Relaxed structures: I-43d Th3Sb4(110) on Fm-3m Rb2PtCl6(110)

2 cells of Th3Sb4(110) on 2 of Rb2PtCl6(110), with [001] along [001]; the film is strained by +4.3% and +4.3% in the plane and −2.9% along its normal. The learned potential PET-MAD placed the film on the substrate, for up to three pairs of terminations. DFT then relaxed up to 6 Å on each side of the interface, with the rest of the substrate held and the rest of the film rigid, and the same atoms of each slab alone.

The interface (72 Cl, 12 Pt, 24 Rb, 56 Sb and 42 Th atoms), relaxed in r2SCAN+rVV10:
206
Lattice="0 9.8356 0 -13.9097 0 0 0 0 57.6" pbc="T T F"
Cl -12.101 4.913 6.756
Cl -8.768 4.918 6.751
Cl -5.146 4.913 6.756
Cl -1.813 4.918 6.751
Cl -10.43 2.581 8.382
Cl -3.475 2.581 8.382
Pt -10.432 4.92 8.377
Pt -3.477 4.92 8.377
Cl -10.435 7.259 8.376
Cl -3.48 7.259 8.376
Rb -13.908 2.614 8.484
Rb -6.953 2.614 8.484
Rb -6.954 7.222 8.485
Rb 0.001 7.222 8.485
Cl -12.069 4.918 10.059
Cl -8.793 4.92 10.055
Cl -5.114 4.918 10.059
Cl -1.838 4.92 10.055
Cl -12.273 0 10.169
Cl -5.318 0 10.169
Cl -8.592 9.834 10.172
Cl -1.637 9.834 10.172
Pt -6.955 0.002 11.842
Pt 0 0.002 11.842
Cl -6.955 2.335 11.858
Cl 0 2.335 11.858
Rb -10.432 2.467 11.859
Rb -3.477 2.467 11.859
Rb -10.431 7.368 11.858
Rb -3.476 7.368 11.858
Cl -6.954 7.504 11.86
Cl 0.001 7.504 11.86
Cl -12.26 0 13.497
Cl -8.604 0 13.497
Cl -5.305 0 13.497
Cl -1.65 0 13.497
Cl -12.082 4.918 13.676
Cl -8.783 4.918 13.676
Cl -5.127 4.918 13.676
Cl -1.828 4.918 13.676
Rb -6.955 2.459 15.325
Rb 0 2.459 15.325
Cl -10.432 2.585 15.325
Cl -3.477 2.585 15.325
Pt -10.432 4.918 15.325
Pt -3.477 4.918 15.325
Cl -10.432 7.251 15.325
Cl -3.477 7.251 15.325
Rb -6.955 7.377 15.325
Rb 0 7.377 15.325
Cl -12.082 4.918 16.975
Cl -8.783 4.918 16.975
Cl -5.127 4.918 16.975
Cl -1.828 4.918 16.975
Cl -12.26 0 17.153
Cl -8.604 0 17.153
Cl -5.305 0 17.153
Cl -1.65 0 17.153
Pt -6.955 0 18.803
Pt 0 0 18.803
Cl -6.955 2.333 18.803
Cl 0 2.333 18.803
Rb -10.432 2.459 18.803
Rb -3.477 2.459 18.803
Rb -10.432 7.377 18.803
Rb -3.477 7.377 18.803
Cl -6.955 7.503 18.803
Cl 0 7.503 18.803
Cl -12.26 0 20.452
Cl -8.604 0 20.452
Cl -5.305 0 20.452
Cl -1.65 0 20.452
Cl -12.082 4.918 20.631
Cl -8.783 4.918 20.631
Cl -5.127 4.918 20.631
Cl -1.828 4.918 20.631
Cl -10.42 2.592 22.2
Cl -10.442 7.25 22.186
Rb -6.978 7.427 22.228
Rb -13.863 2.367 22.281
Rb -7.007 2.37 22.311
Cl -3.516 2.584 22.306
Pt -10.431 4.92 22.26
Pt -3.474 4.921 22.288
Cl -3.431 7.257 22.277
Rb -13.82 7.523 22.356
Cl -12.211 0.126 23.894
Cl -12.082 4.899 23.94
Cl -8.78 4.944 23.94
Cl -1.794 4.861 23.948
Cl -8.522 9.736 23.857
Cl -5.151 4.994 23.95
Cl -5.155 9.713 24.795
Cl -1.569 0.369 25.152
Rb -10.354 2.2 25.315
Rb -10.556 7.654 25.291
Rb -3.716 2.621 25.64
Rb -3.206 7.301 25.576
Cl -0.032 7.463 25.921
Cl -6.982 2.276 26.04
Pt -7.017 9.803 26.156
Cl -6.905 7.466 26.558
Pt -13.744 9.648 26.566
Cl -13.462 2.175 27.134
Cl -8.989 0.001 27.353
Cl -12.033 8.914 27.986
Cl -4.283 9.067 28.075
Th -6.934 8.867 29.039
Sb -9.545 6.972 29.257
Sb -3.136 2.389 29.389
Cl -0.431 0.23 29.664
Th -0.069 3.266 29.656
Sb -1.012 6.403 29.7
Sb -7.838 2.038 29.819
Th -2.853 9.065 30.412
Th -9.797 4.237 30.675
Sb -4.783 6.428 30.815
Th -12.341 8.218 30.821
Sb -11.503 1.572 30.906
Th -5.389 3.337 31.372
Sb -5.593 0.104 31.945
Sb -2.156 2.678 32.024
Sb -12.596 5.06 31.962
Sb -9.193 7.616 31.962
Th -1.996 5.891 32.738
Th -8.898 0.938 32.755
Sb -0.963 8.986 33.036
Sb -7.98 4.18 33.126
Th -6.286 7.108 33.533
Th -13.182 2.096 33.587
Sb -11.481 8.994 34.144
Sb -4.513 4.129 34.279
Th -3.616 0.843 34.416
Th -10.571 5.761 34.416
Sb -6.993 0.112 35.224
Sb -10.475 2.566 35.198
Sb -0.038 5.03 35.224
Sb -3.52 7.484 35.198
Th -7.09 3.305 36.01
Th -0.136 8.222 36.01
Sb -1.001 1.619 36.249
Sb -7.956 6.537 36.249
Th -2.773 4.555 36.834
Th -9.728 9.473 36.834
Sb -4.507 1.621 37.405
Sb -11.461 6.538 37.405
Th -12.37 3.308 37.665
Th -5.415 8.226 37.665
Sb -12.505 0.058 38.443
Sb -5.55 4.976 38.443
Sb -9.035 2.518 38.457
Sb -2.08 7.436 38.457
Th -1.941 0.851 39.237
Th -8.896 5.769 39.237
Sb -1.031 4.076 39.495
Sb -7.986 8.994 39.495
Th -6.26 2.098 40.058
Th -13.215 7.016 40.058
Sb -11.435 4.081 40.651
Sb -4.48 8.998 40.651
Th -10.571 0.843 40.894
Th -3.616 5.761 40.894
Sb -0.038 0.112 41.702
Sb -3.52 2.566 41.676
Sb -6.993 5.03 41.702
Sb -10.475 7.484 41.676
Th -0.136 3.305 42.488
Th -7.09 8.222 42.488
Sb -7.956 1.619 42.728
Sb -1.001 6.537 42.728
Th -9.728 4.555 43.312
Th -2.773 9.473 43.312
Sb -11.461 1.621 43.883
Sb -4.507 6.538 43.883
Th -5.415 3.308 44.143
Th -12.37 8.226 44.143
Sb -5.55 0.058 44.921
Sb -2.08 2.518 44.935
Sb -12.505 4.976 44.921
Sb -9.035 7.436 44.935
Th -8.896 0.851 45.715
Th -1.941 5.769 45.715
Sb -7.986 4.076 45.973
Sb -1.031 8.994 45.973
Th -13.238 2.054 46.586
Th -6.283 6.971 46.586
Sb -4.561 4.065 47.142
Sb -11.516 8.982 47.142
Th -3.555 0.92 47.408
Th -10.51 5.838 47.408
Sb -6.933 0.104 48.016
Sb -13.888 5.022 48.016
Sb -10.327 2.591 48.15
Sb -3.373 7.509 48.15
Th -7.16 3.149 48.946
Th -0.205 8.067 48.946
Sb -0.709 1.424 49.444
Sb -7.664 6.342 49.444
Th -2.633 4.04 49.532
Th -9.588 8.957 49.532
Th -12.345 3.649 50.259
Th -5.39 8.567 50.259
Sb -4.607 1.77 50.483
Sb -11.562 6.687 50.483
Sb -9.64 1.996 50.93
Sb -2.686 6.914 50.93

The strained slab of I-43d Th3Sb4(110) alone (56 Sb and 42 Th atoms), relaxed in r2SCAN+rVV10:
98
Lattice="0 9.8356 0 -13.9097 0 0 0 0 35.84" pbc="T T F"
Sb -3.022 2.072 6.743
Sb -9.977 6.99 6.745
Sb -7.913 1.818 7.621
Sb -0.959 6.736 7.621
Th -0.389 3.56 7.67
Th -7.343 8.478 7.67
Th -9.796 4.333 8.384
Th -2.841 9.251 8.383
Sb -11.772 1.6 8.527
Sb -4.817 6.518 8.527
Th -5.196 3.218 8.97
Th -12.151 8.137 8.971
Sb -5.589 0.119 9.871
Sb -12.544 5.037 9.871
Sb -2.131 2.623 10.01
Sb -9.086 7.541 10.009
Th -8.952 1.011 10.642
Th -1.997 5.929 10.642
Sb -7.894 4.141 10.841
Sb -0.939 9.059 10.842
Th -13.208 2.155 11.403
Th -6.253 7.073 11.403
Sb -4.492 4.155 12.015
Sb -11.446 9.073 12.015
Th -3.575 0.898 12.267
Th -10.53 5.816 12.267
Sb -10.435 2.622 13.049
Sb -3.48 7.539 13.049
Sb -6.952 0.167 13.074
Sb -13.907 5.085 13.074
Th -7.05 3.36 13.86
Th -0.095 8.278 13.86
Sb -0.96 1.675 14.1
Sb -7.915 6.592 14.1
Th -2.732 4.61 14.685
Th -9.687 9.528 14.685
Sb -4.466 1.676 15.256
Sb -11.421 6.593 15.256
Th -12.329 3.363 15.515
Th -5.374 8.281 15.515
Sb -12.464 0.113 16.293
Sb -8.994 2.573 16.307
Sb -5.509 5.031 16.293
Sb -2.039 7.491 16.307
Th -1.9 0.906 17.087
Th -8.855 5.824 17.087
Sb -0.99 4.131 17.345
Sb -7.945 9.049 17.345
Th -6.219 2.153 17.909
Th -13.174 7.071 17.909
Sb -11.395 4.136 18.501
Sb -4.44 9.054 18.501
Th -10.53 0.898 18.745
Th -3.575 5.816 18.745
Sb -3.48 2.622 19.527
Sb -10.435 7.539 19.527
Sb -13.907 0.167 19.552
Sb -6.952 5.085 19.552
Th -0.095 3.36 20.338
Th -7.05 8.278 20.338
Sb -7.915 1.675 20.578
Sb -0.96 6.592 20.578
Th -9.687 4.61 21.163
Th -2.732 9.528 21.163
Sb -11.421 1.676 21.734
Sb -4.466 6.593 21.734
Th -5.374 3.363 21.994
Th -12.329 8.281 21.994
Sb -5.509 0.113 22.771
Sb -2.039 2.573 22.785
Sb -12.464 5.031 22.771
Sb -8.994 7.491 22.785
Th -8.855 0.906 23.565
Th -1.9 5.824 23.565
Sb -7.945 4.131 23.823
Sb -0.99 9.049 23.823
Th -13.198 2.109 24.436
Th -6.243 7.027 24.436
Sb -4.521 4.12 24.993
Sb -11.476 9.038 24.993
Th -3.514 0.975 25.258
Th -10.469 5.893 25.258
Sb -6.892 0.159 25.867
Sb -13.847 5.077 25.867
Sb -10.287 2.647 26.001
Sb -3.332 7.564 26.001
Th -7.119 3.204 26.796
Th -0.165 8.122 26.796
Sb -0.668 1.48 27.295
Sb -7.623 6.397 27.295
Th -2.592 4.095 27.383
Th -9.547 9.013 27.383
Th -12.304 3.704 28.11
Th -5.349 8.622 28.11
Sb -4.566 1.825 28.333
Sb -11.521 6.743 28.333
Sb -9.6 2.051 28.781
Sb -2.645 6.969 28.781
